Relaxed crystal structures

Mn4FeGe (Cmmm), relaxed in r2SCAN:
{"group": "Cmmm", "cell": {"a": 4.278, "b": 8.741, "c": 4.281}, "sites": [["Mn", "4i", 0, 0.3336, 0], ["Mn", "4j", 0, 0.1668, 0.5], ["Fe", "2a", 0, 0, 0], ["Ge", "2c", 0.5, 0, 0.5]]}

Mn4FeGe (C2/m), relaxed in r2SCAN:
{"group": "C2/m", "cell": {"a": 8.826, "b": 4.071, "c": 5.252, "beta": 121.53}, "sites": [["Mn", "4i", 0.3299, 0, 0.1494], ["Mn", "4i", 0.3368, 0, 0.6616], ["Fe", "2a", 0, 0, 0], ["Ge", "2c", 0, 0, 0.5]]}

Mn4FeGe (C2/m), no spin, relaxed in r2SCAN:
{"group": "C2/m", "cell": {"a": 8.391, "b": 3.882, "c": 4.82, "beta": 124.15}, "sites": [["Mn", "4i", 0.3372, 0, 0.1633], ["Mn", "4i", 0.3177, 0, 0.6631], ["Fe", "2a", 0, 0, 0], ["Ge", "2c", 0, 0, 0.5]]}

WFe (Pm-3m), relaxed in r2SCAN:
{"group": "Pm-3m", "cell": {"a": 3.01}, "sites": [["Fe", "1a", 0, 0, 0], ["W", "1b", 0.5, 0.5, 0.5]]}

FeRh4Si2 (R-3m), relaxed in r2SCAN:
{"group": "R-3m", "cell": {"a": 4.066, "c": 19.99}, "sites": [["Fe", "3a", 0, 0, 0], ["Rh", "6c", 0, 0, 0.1255], ["Rh", "6c", 0, 0, 0.3753], ["Si", "6c", 0, 0, 0.2455]]}

FeCo7 (Im-3m), relaxed in revTPSS:
{"group": "Im-3m", "cell": {"a": 5.555}, "sites": [["Fe", "2a", 0, 0, 0], ["Co", "6b", 0, 0.5, 0.5], ["Co", "8c", 0.25, 0.25, 0.25]]}

FeCo7 (Fm-3m), relaxed in revTPSS:
{"group": "Fm-3m", "cell": {"a": 6.964}, "sites": [["Fe", "4a", 0, 0, 0], ["Co", "4b", 0.5, 0.5, 0.5], ["Co", "24d", 0, 0.25, 0.25]]}
